Relaxed point defects in La3GaO6 (Cmc21)

Each is one defect in a periodic cell, named by the atoms that it adds and removes. Nearby atoms may have rearranged, and its site needn't be the most stable one. Unless it was free, the lattice is the bulk crystal's, which may come from another functional.

One interstitial Fe atom (FeGa6La18O36, charge +2, atomic moments summing to 3.8 μB), loosely relaxed in r2SCAN:
61
Lattice="-4.7019 5.9144 -5.6844 -4.7019 -5.9144 -5.6844 -9.4037 0 5.6844" pbc="T T T"
O -10.902 0.081 -9.82
La -9.399 -1.239 -8.507
O -14.047 -0.577 -7.422
O -8.127 2.762 -7.114
O -7.903 -0.14 -6.956
O -10.859 -0.072 -6.935
La -6.368 -1.229 -5.667
La -4.739 -4.703 -5.624
La -12.337 -1.252 -5.522
La -9.337 1.119 -5.544
La -7.582 4.606 -5.495
La -15.943 -1.261 -5.449
Ga -14.14 2.248 -5.253
Ga -9.37 -3.638 -5.236
Ga -4.696 2.274 -5.246
O -14.175 0.522 -4.553
O -4.665 0.526 -4.572
O -10.867 -2.878 -4.418
O -12.695 3.074 -4.362
O -7.912 -2.866 -4.273
O -4.649 -2.558 -4.274
O -14.098 -2.533 -4.306
O -6.155 3.014 -4.299
O -9.42 3.311 -4.258
O -7.769 -0.082 -4.06
O -17.339 0.132 -4.115
O -11.01 0.11 -4.088
Fe -7.358 -1.585 -2.858
La -11.22 -4.732 -2.657
La -15.984 1.318 -2.652
La -7.647 -4.789 -2.639
La -10.074 -1.445 -2.613
La -6.441 1.324 -2.608
La -2.806 1.313 -2.604
La -12.379 1.363 -2.611
Ga -13.956 -2.204 -2.488
Ga -4.67 -2.222 -2.454
Ga -9.412 3.596 -2.425
O -6.342 -2.836 -1.759
O -14.167 -0.48 -1.756
O -12.315 -2.732 -1.733
O -4.639 -0.506 -1.705
O -15.299 -3.113 -1.517
O -7.98 2.766 -1.515
O -10.864 2.882 -1.49
O -9.425 -3.491 -1.404
O -7.962 -0.381 -1.396
O -14.178 2.588 -1.385
O -4.626 2.555 -1.381
O -1.503 -0.152 -1.278
O -11.038 0.024 -1.198
La -9.399 1.259 -0.004
La -6.514 -1.3 0.276
La -12.308 -1.204 0.328
O -4.679 0.535 1.158
O -10.83 -2.798 1.367
O -12.691 3.098 1.373
O -7.899 0.118 1.491
O -10.859 0.17 1.577
La -9.409 -1.218 2.858
O -7.918 -0.061 4.391

One interstitial Fe atom (FeGa6La18O36, charge +4, atomic moments summing to 3.8 μB), loosely relaxed in r2SCAN:
61
Lattice="-4.7019 5.9144 -5.6844 -4.7019 -5.9144 -5.6844 -9.4037 0 5.6844" pbc="T T T"
O -10.898 0.163 -9.82
La -9.408 -1.166 -8.409
O -14.233 -0.465 -7.385
O -6.163 -3.201 -7.163
O -7.986 2.857 -7.131
O -10.892 -0.086 -6.963
O -7.914 -0.115 -6.977
La -9.392 1.296 -5.656
La -4.703 -4.493 -5.513
La -6.557 -1.264 -5.453
La -12.199 -1.258 -5.429
La -15.683 -1.145 -5.411
Ga -9.389 -3.61 -5.271
Ga -4.678 1.945 -5.347
Ga -14.097 2.22 -5.313
La -7.833 4.735 -5.343
O -5.948 3.287 -4.773
O -14.033 0.531 -4.527
O -4.658 0.474 -4.376
O -12.679 3.078 -4.405
O -10.807 -2.833 -4.304
O -7.963 -2.821 -4.346
O -14.131 -2.533 -4.197
O -4.686 -2.498 -4.222
O -9.426 3.377 -4.192
O -10.842 0.146 -4.118
O -17.311 0.194 -4.138
O -7.848 0.207 -4.127
La -9.363 -1.208 -2.821
La -11.201 -4.587 -2.691
La -12.198 1.293 -2.669
La -7.564 -4.566 -2.592
La -15.975 1.312 -2.617
La -6.583 1.31 -2.552
La -2.913 1.152 -2.511
Ga -14.136 -2.315 -2.361
Ga -4.672 -2.229 -2.389
Ga -9.442 3.698 -2.37
O -4.585 -0.488 -1.652
O -14.119 -0.582 -1.603
O -12.725 -3.192 -1.455
O -6.139 -2.989 -1.498
O -7.95 2.938 -1.503
O -9.419 -3.367 -1.444
O -14.097 2.582 -1.415
O -4.681 2.561 -1.44
O -10.812 2.851 -1.419
O -10.879 -0.11 -1.279
O -7.888 -0.055 -1.274
O -1.28 -0.602 -1.089
O -12.912 5.293 -1.07
Fe -14.135 4.312 -0.204
La -9.427 1.316 -0.003
La -12.28 -1.275 0.148
La -6.555 -1.26 0.198
O -12.889 3.346 0.915
O -4.747 0.577 1.138
O -10.838 -2.865 1.269
O -7.918 0.149 1.586
O -10.976 0.186 1.599
La -9.421 -1.311 2.516

One interstitial Fe atom (FeGa6La18O36, atomic moments summing to 2.1 μB), relaxed in r2SCAN:
61
Lattice="-4.7019 5.9144 -5.6844 -4.7019 -5.9144 -5.6844 -9.4037 0 5.6844" pbc="T T T"
O -10.89 0.118 -9.829
La -9.399 -1.254 -8.519
O -14.06 -0.561 -7.405
O -6.068 -3.086 -7.172
O -8.049 2.839 -7.194
O -10.887 -0.126 -6.984
O -7.912 -0.108 -6.964
La -9.396 1.229 -5.675
La -15.924 -1.271 -5.458
La -6.467 -1.255 -5.489
La -12.325 -1.249 -5.51
La -7.551 4.627 -5.508
Ga -9.393 -3.643 -5.255
Ga -4.685 2.261 -5.256
O -14.134 0.537 -4.568
O -4.653 0.521 -4.568
O -10.855 -2.835 -4.383
O -7.94 -2.871 -4.309
O -4.492 -2.617 -4.315
O -14.099 -2.536 -4.263
O -6.133 3.025 -4.334
O -12.667 3.084 -4.343
O -9.382 3.355 -4.252
O -10.998 0.179 -4.172
O -7.961 0.001 -4.065
O -17.309 0.115 -4.129
La -9.681 -1.266 -2.836
Fe -7.094 -1.665 -2.692
La -11.225 -4.65 -2.624
La -7.621 -4.717 -2.649
La -6.479 1.227 -2.643
La -15.981 1.314 -2.643
La -12.346 1.304 -2.623
La -2.836 1.278 -2.611
Ga -4.675 -2.128 -2.506
Ga -14.074 -2.243 -2.43
Ga -9.392 3.61 -2.419
O -14.101 -0.506 -1.731
O -4.471 -0.455 -1.619
O -12.606 -3.016 -1.545
O -6.175 -2.998 -1.54
O -7.975 2.79 -1.497
O -10.847 2.861 -1.5
O -9.437 -3.413 -1.412
O -4.676 2.549 -1.398
O -14.14 2.562 -1.401
O -7.894 -0.244 -1.304
O -10.938 -0.055 -1.294
O -1.443 -0.141 -1.298
La -14.079 -4.667 0.011
La -9.384 1.242 -0.018
La -12.27 -1.243 0.223
La -6.49 -1.264 0.305
Ga -9.402 -3.642 0.42
O -4.717 0.548 1.176
O -10.793 -2.802 1.363
O -12.675 3.087 1.351
O -7.901 0.147 1.538
O -10.865 0.157 1.544
La -9.4 -1.228 2.839
O -7.878 -0.121 4.386

One interstitial Fe atom (FeGa6La18O36, charge -2, atomic moments summing to 2.1 μB), loosely relaxed in r2SCAN:
61
Lattice="-4.7019 5.9144 -5.6844 -4.7019 -5.9144 -5.6844 -9.4037 0 5.6844" pbc="T T T"
O -10.915 0.223 -9.816
La -9.431 -1.285 -8.573
O -14.039 -0.477 -7.411
O -8.027 2.877 -7.19
O -6.069 -3.04 -7.057
O -7.955 -0.159 -6.999
O -10.902 -0.094 -6.98
Fe -5.615 2.772 -5.864
La -9.388 1.282 -5.707
La -15.963 -1.294 -5.455
La -12.297 -1.194 -5.473
La -6.476 -1.153 -5.481
La -7.644 4.764 -5.435
Ga -9.409 -3.565 -5.221
O -14.143 0.545 -4.593
O -7.954 -2.763 -4.353
O -12.701 3.124 -4.381
O -10.833 -2.754 -4.315
O -9.434 3.444 -4.273
O -14.079 -2.489 -4.25
O -4.725 -2.524 -4.226
O -17.362 0.096 -4.194
O -7.911 0.185 -4.151
O -4.544 0.423 -4.187
O -6.319 3.148 -4.206
O -10.907 0.206 -4.148
La -9.396 -1.192 -2.851
La -16.01 1.285 -2.697
La -6.487 1.307 -2.658
La -11.212 -4.593 -2.621
La -7.571 -4.593 -2.617
La -12.313 1.318 -2.587
La -2.876 1.283 -2.457
Ga -14.12 -2.244 -2.41
Ga -4.733 -2.2 -2.408
Ga -9.357 3.707 -2.441
O -14.288 2.623 -1.867
O -14.135 -0.505 -1.71
O -10.811 2.923 -1.576
O -12.67 -3.034 -1.515
O -6.162 -3.026 -1.491
O -4.746 -0.534 -1.537
O -7.979 2.878 -1.468
O -9.394 -3.348 -1.427
O -4.739 2.564 -1.363
O -10.828 -0.174 -1.324
O -7.905 -0.08 -1.311
O -1.458 -0.071 -1.25
La -14.083 -4.626 0.015
La -9.451 1.278 -0.012
La -12.275 -1.182 0.231
La -6.553 -1.219 0.207
Ga -9.426 -3.619 0.413
Ga -13.013 1.789 0.364
O -10.901 -2.825 1.236
O -4.702 0.624 1.187
O -7.89 0.235 1.516
O -10.858 0.162 1.609
O -12.441 3.131 1.761
La -9.401 -1.175 2.824
O -7.855 -0.096 4.371

One interstitial Fe atom (FeGa6La18O36, charge -4, atomic moments summing to 2 μB), loosely relaxed in r2SCAN:
61
Lattice="-4.7019 5.9144 -5.6844 -4.7019 -5.9144 -5.6844 -9.4037 0 5.6844" pbc="T T T"
O -10.86 0.088 -9.862
La -9.358 -1.276 -8.592
O -6.145 -3.125 -7.257
O -14.119 -0.573 -7.251
O -8.029 2.88 -7.271
O -7.966 -0.158 -7.002
O -10.908 -0.115 -7.004
La -9.424 1.285 -5.739
La -6.782 -1.522 -5.463
La -15.87 -1.215 -5.482
La -7.562 4.626 -5.466
La -12.243 -1.248 -5.417
Ga -4.643 2.259 -5.421
Ga -13.979 2.246 -5.238
O -13.974 0.52 -4.542
O -8.34 -2.935 -4.435
O -6.079 3.058 -4.371
O -14.157 -2.553 -4.281
O -12.598 3.111 -4.326
O -4.973 -2.981 -4.168
O -7.96 0.125 -4.162
O -17.227 0.183 -4.156
O -10.889 0.285 -4.163
O -9.39 3.313 -4.239
O -11.203 -2.495 -3.769
O -4.863 -0.402 -3.806
La -9.444 -1.24 -2.861
La -11.183 -4.555 -2.651
La -7.53 -4.609 -2.736
La -2.879 1.219 -2.732
La -6.487 1.234 -2.642
La -12.27 1.277 -2.554
Ga -4.769 -2.09 -2.5
La -15.935 1.297 -2.547
Ga -14.114 -2.304 -2.449
Ga -9.379 3.686 -2.425
O -14.256 -0.501 -1.906
O -4.5 2.565 -1.723
O -14.098 2.786 -1.598
O -6.169 -2.951 -1.489
O -10.801 2.832 -1.504
O -7.95 2.864 -1.54
O -9.368 -3.398 -1.376
O -12.757 -3.092 -1.44
O -4.641 -0.543 -1.314
O -10.846 -0.155 -1.304
O -7.899 -0.149 -1.309
O -1.499 -0.137 -1.346
La -14.1 -4.7 -0.019
Fe -13.983 -0.051 0.019
La -9.34 1.254 -0.044
La -6.433 -1.154 0.237
Ga -5.087 1.943 0.233
La -12.183 -1.406 0.27
O -12.659 3.185 1.261
O -10.739 -2.896 1.352
O -4.446 0.292 1.439
O -10.778 0.152 1.509
O -7.869 0.209 1.55
La -9.331 -1.186 2.805
O -7.839 -0.103 4.358

One interstitial Fe atom (FeGa6La18O36, charge -3, atomic moments summing to 2.7 μB), loosely relaxed in r2SCAN:
61
Lattice="-4.7019 5.9144 -5.6844 -4.7019 -5.9144 -5.6844 -9.4037 0 5.6844" pbc="T T T"
O -10.906 0.24 -9.801
La -9.422 -1.277 -8.604
O -14.016 -0.524 -7.324
O -8.037 2.917 -7.186
O -6.065 -3.012 -7.074
O -10.883 -0.097 -6.984
O -7.944 -0.145 -7.003
Fe -5.633 2.8 -5.858
La -9.383 1.288 -5.701
La -12.174 -1.328 -5.503
La -15.898 -1.229 -5.464
La -6.482 -1.146 -5.466
Ga -9.183 -3.727 -5.303
O -14.18 0.563 -4.555
O -10.686 -2.83 -4.392
O -12.7 3.114 -4.381
O -14.025 -2.486 -4.257
O -9.445 3.426 -4.271
O -7.893 -2.742 -4.244
O -4.71 -2.524 -4.221
O -17.347 0.135 -4.214
O -10.911 0.171 -4.159
O -7.927 0.19 -4.164
O -4.571 0.411 -4.182
O -6.351 3.181 -4.216
La -9.387 -1.227 -2.876
La -11.208 -4.575 -2.675
La -16.022 1.311 -2.687
La -6.495 1.316 -2.663
La -7.57 -4.603 -2.575
La -12.333 1.287 -2.604
Ga -14.111 -2.225 -2.42
Ga -4.757 -2.186 -2.405
La -2.901 1.314 -2.415
Ga -9.39 3.701 -2.444
O -14.286 2.632 -1.857
O -14.13 -0.488 -1.712
O -10.849 2.924 -1.578
O -12.666 -3.014 -1.522
O -6.155 -3.039 -1.463
O -4.794 -0.517 -1.535
O -8.033 2.824 -1.486
O -9.403 -3.364 -1.413
O -4.864 2.669 -1.448
O -10.845 -0.192 -1.338
O -7.924 -0.098 -1.316
O -1.431 -0.088 -1.267
La -14.102 -4.619 0.001
La -9.491 1.26 -0.029
La -12.288 -1.162 0.24
La -6.567 -1.204 0.221
La -2.98 -1.062 0.25
Ga -9.439 -3.616 0.425
Ga -13.023 1.802 0.365
O -10.899 -2.797 1.249
O -4.803 0.511 1.338
O -7.932 0.245 1.504
O -10.878 0.165 1.613
O -12.403 3.146 1.735
La -9.407 -1.164 2.829
O -7.837 -0.08 4.362

One interstitial Fe atom (FeGa6La18O36, charge -1, atomic moments summing to 3 μB), loosely relaxed in r2SCAN:
61
Lattice="-4.7019 5.9144 -5.6844 -4.7019 -5.9144 -5.6844 -9.4037 0 5.6844" pbc="T T T"
O -10.921 0.24 -9.809
La -9.431 -1.254 -8.542
O -14.067 -0.481 -7.393
O -6.091 -3.053 -7.085
O -7.957 2.88 -7.136
O -10.896 -0.091 -6.977
O -7.917 -0.136 -6.997
Fe -5.569 2.889 -5.826
La -9.381 1.286 -5.693
La -15.97 -1.291 -5.473
La -12.292 -1.205 -5.473
La -6.462 -1.179 -5.459
La -7.738 4.846 -5.384
Ga -9.411 -3.555 -5.216
O -14.14 0.548 -4.585
O -12.698 3.129 -4.39
O -10.836 -2.757 -4.309
O -7.945 -2.767 -4.349
O -14.113 -2.488 -4.255
O -9.448 3.449 -4.259
O -4.683 -2.558 -4.203
O -17.352 0.096 -4.181
O -7.884 0.197 -4.164
O -4.618 0.393 -4.21
O -6.322 3.205 -4.201
O -10.896 0.197 -4.149
La -9.382 -1.193 -2.871
La -15.977 1.262 -2.716
La -11.21 -4.599 -2.623
La -7.554 -4.563 -2.59
La -12.295 1.317 -2.613
La -6.495 1.31 -2.646
Ga -14.13 -2.242 -2.417
Ga -4.672 -2.211 -2.386
La -2.883 1.27 -2.443
Ga -9.374 3.705 -2.428
O -14.278 2.683 -1.813
O -14.154 -0.499 -1.718
O -10.826 2.915 -1.556
O -12.683 -3.043 -1.525
O -6.116 -3.029 -1.478
O -4.711 -0.527 -1.547
O -7.983 2.881 -1.47
O -9.389 -3.338 -1.429
O -4.73 2.577 -1.36
O -10.817 -0.19 -1.343
O -7.897 -0.087 -1.325
O -1.478 -0.13 -1.236
La -14.087 -4.643 0.005
La -9.44 1.286 -0.04
La -12.258 -1.25 0.195
La -6.567 -1.224 0.196
Ga -9.416 -3.623 0.405
Ga -13.004 1.651 0.362
O -4.705 0.633 1.197
O -10.88 -2.832 1.255
O -7.899 0.243 1.504
O -10.906 0.194 1.592
O -12.565 3.081 1.646
La -9.406 -1.151 2.772
O -7.874 -0.105 4.359

One interstitial Fe atom (FeGa6La18O36, charge +1, atomic moments summing to 3 μB), loosely relaxed in r2SCAN:
61
Lattice="-4.7019 5.9144 -5.6844 -4.7019 -5.9144 -5.6844 -9.4037 0 5.6844" pbc="T T T"
O -10.903 0.116 -9.82
La -9.41 -1.252 -8.522
O -14.057 -0.583 -7.396
O -6.097 -3.063 -7.182
O -8.004 2.812 -7.158
O -10.898 -0.149 -6.974
O -7.919 -0.113 -6.994
La -4.713 -4.653 -5.655
La -9.411 1.213 -5.663
La -6.47 -1.189 -5.6
La -15.955 -1.263 -5.479
La -12.336 -1.26 -5.511
La -7.551 4.626 -5.488
Ga -4.709 2.273 -5.261
Ga -9.365 -3.627 -5.236
O -14.154 0.546 -4.569
O -4.722 0.523 -4.585
O -10.833 -2.83 -4.368
O -7.888 -2.837 -4.284
O -14.114 -2.551 -4.276
O -4.631 -2.549 -4.269
O -6.14 3.046 -4.312
O -12.689 3.093 -4.343
O -11.022 0.17 -4.157
O -9.38 3.345 -4.243
O -7.968 0.014 -4.109
O -17.341 0.124 -4.147
La -9.731 -1.265 -2.816
Fe -7.158 -1.731 -2.726
La -6.503 1.242 -2.658
La -15.972 1.299 -2.687
La -7.647 -4.763 -2.616
La -11.257 -4.64 -2.61
La -12.359 1.325 -2.622
La -2.866 1.285 -2.61
Ga -14.091 -2.246 -2.447
Ga -4.636 -2.225 -2.441
Ga -9.397 3.592 -2.41
O -14.15 -0.505 -1.747
O -4.598 -0.513 -1.671
O -12.629 -2.996 -1.535
O -6.16 -3.01 -1.528
O -7.991 2.741 -1.488
O -10.856 2.853 -1.494
O -9.466 -3.42 -1.418
O -7.833 -0.367 -1.365
O -4.678 2.536 -1.381
O -14.158 2.568 -1.404
O -10.966 -0.059 -1.275
O -1.477 -0.123 -1.293
La -9.406 1.234 -0.014
La -12.301 -1.242 0.247
La -6.468 -1.255 0.342
Ga -9.422 -3.631 0.416
O -4.675 0.561 1.182
O -12.69 3.076 1.35
O -10.83 -2.795 1.354
O -10.887 0.162 1.549
O -7.914 0.16 1.517
La -9.415 -1.23 2.843
O -7.921 -0.104 4.378

One interstitial Fe atom (FeGa6La18O36, charge +3, atomic moments summing to 2.9 μB), loosely relaxed in r2SCAN:
61
Lattice="-4.7019 5.9144 -5.6844 -4.7019 -5.9144 -5.6844 -9.4037 0 5.6844" pbc="T T T"
O -10.889 0.074 -9.821
La -9.387 -1.227 -8.494
O -14.035 -0.591 -7.431
O -8.226 2.746 -7.108
O -7.895 -0.126 -6.923
O -10.855 -0.039 -6.921
La -6.329 -1.225 -5.701
La -4.727 -4.704 -5.625
La -12.342 -1.244 -5.523
La -9.345 1.097 -5.509
La -7.566 4.595 -5.501
La -15.95 -1.256 -5.449
Ga -14.142 2.238 -5.256
Ga -9.356 -3.61 -5.227
Ga -4.701 2.28 -5.245
O -14.183 0.513 -4.556
O -4.694 0.528 -4.573
O -10.851 -2.872 -4.417
O -12.683 3.061 -4.38
O -14.097 -2.538 -4.305
O -4.654 -2.544 -4.283
O -6.165 2.997 -4.285
O -9.422 3.306 -4.255
O -7.853 -2.818 -4.233
O -17.338 0.132 -4.109
O -11.029 0.098 -4.075
O -7.822 -0.185 -4.007
Fe -7.456 -1.572 -2.891
La -11.21 -4.766 -2.666
La -16.005 1.339 -2.651
La -7.648 -4.806 -2.641
La -10.177 -1.476 -2.579
La -6.391 1.329 -2.589
La -2.78 1.33 -2.588
La -12.383 1.368 -2.605
Ga -13.939 -2.2 -2.49
Ga -4.698 -2.193 -2.475
Ga -9.405 3.576 -2.421
O -6.449 -2.746 -1.855
O -14.15 -0.476 -1.762
O -12.3 -2.733 -1.738
O -4.642 -0.492 -1.71
O -15.281 -3.108 -1.512
O -7.863 -0.468 -1.496
O -7.974 2.734 -1.511
O -10.862 2.881 -1.479
O -9.43 -3.507 -1.411
O -14.203 2.597 -1.383
O -4.597 2.57 -1.363
O -1.488 -0.158 -1.281
O -11.036 0.042 -1.17
La -9.417 1.296 0.013
La -6.488 -1.333 0.289
La -12.297 -1.197 0.35
O -4.618 0.574 1.163
O -10.825 -2.793 1.368
O -7.881 0.111 1.435
O -12.699 3.097 1.381
O -10.849 0.188 1.585
La -9.399 -1.222 2.844
O -7.915 -0.064 4.377

One interstitial C atom (CGa6La18O36, charge +2), loosely relaxed in r2SCAN:
61
Lattice="-4.7019 5.9144 -5.6844 -4.7019 -5.9144 -5.6844 -9.4037 0 5.6844" pbc="T T T"
O -10.938 0.122 -9.859
La -9.405 -1.213 -8.552
O -14.001 -0.659 -7.428
O -8.194 2.826 -7.251
O -6.14 -2.986 -7.157
O -10.923 -0.126 -7.014
O -7.907 -0.117 -6.972
La -4.726 -4.615 -5.674
La -9.405 1.213 -5.68
La -7.519 4.618 -5.584
La -15.941 -1.187 -5.522
La -12.312 -1.241 -5.499
La -6.538 -1.242 -5.462
Ga -9.401 -3.628 -5.285
Ga -4.698 2.29 -5.281
O -14.102 0.567 -4.586
O -4.76 0.56 -4.559
O -10.82 -2.786 -4.359
O -4.573 -2.454 -4.416
O -7.972 -2.871 -4.321
O -6.126 3.072 -4.311
O -14.153 -2.475 -4.247
O -10.966 0.133 -4.165
O -17.33 0.17 -4.167
O -12.706 3.117 -4.243
O -9.342 3.329 -4.219
O -7.977 0.168 -4.077
La -9.495 -1.287 -2.923
La -7.766 -4.866 -2.707
La -15.964 1.307 -2.651
La -6.415 1.271 -2.711
La -11.344 -4.477 -2.617
Ga -4.566 -2.003 -2.637
La -12.325 1.274 -2.637
La -2.847 1.356 -2.615
Ga -14.158 -2.155 -2.421
Ga -9.34 3.494 -2.375
C -6.439 -2.136 -1.927
O -4.385 -0.36 -1.768
O -7.212 -1.103 -1.684
O -14.096 -0.429 -1.733
O -12.707 -2.974 -1.548
O -10.876 2.865 -1.505
O -9.497 -3.406 -1.431
O -14.191 2.597 -1.418
O -8 2.572 -1.448
O -4.739 2.587 -1.417
O -10.753 -0.086 -1.319
O -1.447 -0.092 -1.305
O -6.596 -3.144 -1.143
La -9.579 1.385 0.114
La -12.236 -1.229 0.15
Ga -9.401 -3.605 0.414
La -6.421 -1.237 0.687
O -4.754 0.546 1.14
O -10.827 -2.793 1.343
O -12.655 3.1 1.281
O -7.961 0.228 1.424
O -10.938 0.171 1.55
La -9.453 -1.221 2.843
O -7.91 -0.056 4.327

One interstitial C atom (CGa6La18O36, charge +4), loosely relaxed in r2SCAN:
61
Lattice="-4.7019 5.9144 -5.6844 -4.7019 -5.9144 -5.6844 -9.4037 0 5.6844" pbc="T T T"
O -10.911 0.129 -9.835
La -9.37 -1.229 -8.535
O -14.018 -0.656 -7.405
O -8.032 2.786 -7.179
O -6.155 -3 -7.095
O -10.914 -0.128 -6.984
O -7.901 -0.111 -6.978
La -4.718 -4.623 -5.673
La -9.394 1.221 -5.677
Ga -9.784 -3.828 -5.474
La -15.991 -1.222 -5.499
La -12.375 -1.209 -5.471
La -6.424 -1.111 -5.545
La -7.449 4.573 -5.549
Ga -4.662 2.286 -5.285
O -14.121 0.55 -4.599
O -4.773 0.545 -4.583
O -10.741 -2.768 -4.377
O -12.633 3.102 -4.37
O -4.646 -2.459 -4.297
O -6.085 3.072 -4.308
O -14.158 -2.486 -4.224
O -17.352 0.157 -4.16
O -11.011 0.176 -4.169
O -9.319 3.348 -4.217
O -8.017 0.153 -4.145
O -7.487 -2.513 -3.445
La -9.672 -1.195 -2.884
La -6.509 1.299 -2.821
La -15.922 1.281 -2.707
La -7.744 -4.971 -2.635
La -11.335 -4.535 -2.578
La -12.339 1.329 -2.618
La -2.847 1.311 -2.59
Ga -4.419 -2.11 -2.539
Ga -14.165 -2.191 -2.398
Ga -9.356 3.496 -2.371
C -7.058 -2.153 -2.293
O -6.192 -2.915 -1.672
O -7.443 -1.065 -1.72
O -14.168 -0.454 -1.705
O -4.597 -0.488 -1.703
O -12.677 -2.96 -1.539
O -4.757 2.527 -1.473
O -10.872 2.865 -1.489
O -9.416 -3.42 -1.446
O -14.159 2.608 -1.417
O -7.991 2.572 -1.45
O -10.835 -0.051 -1.281
O -1.452 -0.118 -1.309
La -9.566 1.405 0.138
La -12.251 -1.241 0.193
Ga -9.39 -3.618 0.402
La -6.377 -1.264 0.519
O -4.67 0.588 1.133
O -10.799 -2.783 1.335
O -12.64 3.059 1.332
O -7.867 0.235 1.372
O -10.917 0.164 1.569
La -9.402 -1.223 2.831
O -7.922 -0.058 4.337

One interstitial C atom (CGa6La18O36, atomic moments summing to 1.3 μB), loosely relaxed in r2SCAN:
61
Lattice="-4.7019 5.9144 -5.6844 -4.7019 -5.9144 -5.6844 -9.4037 0 5.6844" pbc="T T T"
O -10.923 0.126 -9.846
La -9.439 -1.242 -8.542
O -14.153 -0.536 -7.45
O -8.074 2.775 -7.206
O -6.031 -2.965 -7.086
O -10.955 -0.231 -7
O -7.927 -0.169 -6.974
La -9.463 1.178 -5.668
La -7.579 4.672 -5.553
La -12.312 -1.302 -5.474
La -15.918 -1.233 -5.52
La -6.542 -1.24 -5.403
Ga -9.402 -3.652 -5.322
Ga -4.757 2.262 -5.301
O -14.167 0.485 -4.585
O -4.769 0.532 -4.616
O -10.864 -2.874 -4.401
O -6.17 3.096 -4.382
O -8.013 -2.848 -4.325
O -4.737 -2.638 -4.291
O -12.748 3.008 -4.325
O -9.43 3.364 -4.29
O -14.191 -2.592 -4.198
O -17.317 0.12 -4.142
O -10.959 0.089 -4.139
O -7.973 0.143 -4.121
La -9.451 -1.279 -2.833
La -7.698 -4.765 -2.666
La -11.256 -4.646 -2.694
La -6.608 1.355 -2.678
La -2.609 1.583 -2.747
La -15.95 1.235 -2.624
La -12.322 1.233 -2.618
Ga -4.884 -2.586 -2.469
Ga -9.46 3.641 -2.464
Ga -14.027 -2.196 -2.394
O -3.984 -0.071 -1.86
C -5.073 -0.724 -1.825
O -14.061 -0.464 -1.731
O -6.266 -3.302 -1.468
O -12.612 -3.033 -1.508
O -4.7 2.581 -1.465
O -10.873 2.834 -1.524
O -8.041 2.845 -1.51
O -9.441 -3.406 -1.414
O -14.173 2.55 -1.443
O -10.934 -0.155 -1.286
O -7.972 -0.148 -1.307
O -1.381 -0.085 -1.314
La -14.071 -4.676 -0.014
La -9.422 1.22 -0.041
La -6.647 -1.365 0.228
La -12.318 -1.24 0.265
Ga -9.478 -3.687 0.414
O -4.721 0.509 1.042
O -12.722 3.123 1.236
O -10.884 -2.859 1.352
O -10.89 0.143 1.519
O -7.939 0.102 1.521
La -9.419 -1.249 2.849
O -7.874 -0.124 4.353

One interstitial C atom (CGa6La18O36, charge -2), loosely relaxed in r2SCAN:
61
Lattice="-4.7019 5.9144 -5.6844 -4.7019 -5.9144 -5.6844 -9.4037 0 5.6844" pbc="T T T"
O -10.964 0.193 -9.9
La -9.425 -1.231 -8.616
O -14.09 -0.615 -7.355
O -8.014 2.889 -7.233
O -8.278 -2.612 -7.098
O -10.88 -0.116 -7.041
O -7.895 0.038 -7.026
La -9.399 1.235 -5.701
La -12.085 -1.498 -5.629
La -6.748 -1.472 -5.644
La -15.862 -1.252 -5.459
La -7.628 4.666 -5.523
Ga -4.702 2.274 -5.315
Ga -9.558 -3.808 -5.228
O -4.652 0.561 -4.579
O -14.195 0.575 -4.54
O -6.178 3.077 -4.474
O -12.708 3.07 -4.351
O -8.101 -2.956 -4.291
O -14.009 -2.525 -4.323
O -4.805 -2.534 -4.29
O -9.451 3.329 -4.277
O -10.906 -2.942 -4.16
O -10.917 0.048 -4.204
O -7.948 0.009 -4.201
O -17.275 0.17 -4.198
La -9.44 -1.303 -2.842
La -12.317 1.201 -2.711
La -6.506 1.223 -2.696
La -15.945 1.316 -2.655
La -11.211 -4.731 -2.583
La -7.616 -4.678 -2.63
La -2.883 1.38 -2.627
Ga -13.899 -2.284 -2.482
Ga -4.78 -2.283 -2.454
Ga -9.484 3.592 -2.446
O -14.036 -0.552 -1.778
O -4.798 -0.586 -1.693
O -15.22 -3.213 -1.583
O -8.092 2.711 -1.565
O -6.171 -3.116 -1.496
O -12.504 -3.047 -1.475
O -14.11 2.508 -1.473
O -10.918 2.82 -1.526
O -9.388 -3.417 -1.405
C -4.859 2.597 -1.428
O -7.953 -0.193 -1.307
O -1.522 -0.167 -1.323
O -10.946 -0.146 -1.326
La -14.096 -4.683 -0.041
La -9.455 1.199 -0.04
La -6.561 -1.278 0.19
La -12.384 -1.199 0.233
Ga -9.457 -3.622 0.422
O -12.671 3.113 1.248
O -10.869 -2.777 1.332
O -4.805 0.391 1.26
O -10.916 0.147 1.512
O -7.944 0.13 1.537
La -9.447 -1.247 2.823
O -7.926 -0.194 4.377
